Relaxed point defects in AgHgTh4 (I422)

Each is one defect in a periodic cell, named by the atoms that it adds and removes. Nearby atoms may have rearranged, and its site needn't be the most stable one. Unless it was free, the lattice is the bulk crystal's, which may come from another functional.

One Hg vacancy (Ag8Hg7Th32), relaxed in r2SCAN+rVV10:
47
Lattice="0 0 11.5249 7.6772 -7.6772 -5.7625 7.6772 7.6772 5.7625" pbc="T T T"
Ag 3.847 -3.847 -2.881
Th 6.5 -2.677 -1.454
Th 8.847 -5.088 -1.45
Hg 11.511 -3.834 0
Ag 0 0 0.029
Ag 7.677 0 0
Th 6.486 -5.03 1.434
Th 8.862 -2.67 1.434
Th 12.765 -1.17 1.45
Th 2.589 1.17 1.45
Th 5 -1.177 1.454
Th 10.354 1.177 1.454
Ag 3.83 -3.83 2.881
Hg 7.677 0 2.881
Ag 3.83 3.83 2.881
Th 8.869 -5.03 4.328
Th 6.492 -2.67 4.328
Th 2.589 -1.17 4.312
Th 10.354 -1.177 4.308
Th 5 1.177 4.308
Th 12.765 1.17 4.312
Th 8.862 2.67 4.328
Th 6.486 5.03 4.328
Ag 0 0 5.734
Hg 3.843 -3.834 5.762
Ag 7.677 0 5.762
Hg 11.511 3.834 5.762
Th 6.507 -5.088 7.212
Th 8.854 -2.677 7.217
Th 5.008 -1.185 7.197
Th 12.707 -1.192 7.197
Th 2.647 1.192 7.197
Th 10.347 1.185 7.197
Th 6.5 2.677 7.217
Th 8.847 5.088 7.212
Hg 0 0 8.644
Hg 7.677 0 8.644
Ag 3.847 3.847 8.644
Th 2.647 -1.192 10.09
Th 10.347 -1.185 10.091
Th 5.008 1.185 10.091
Th 12.707 1.192 10.09
Th 8.854 2.677 10.071
Th 6.507 5.088 10.075
Hg 3.843 3.834 11.525
Th 6.492 2.67 12.959
Th 8.869 5.03 12.959
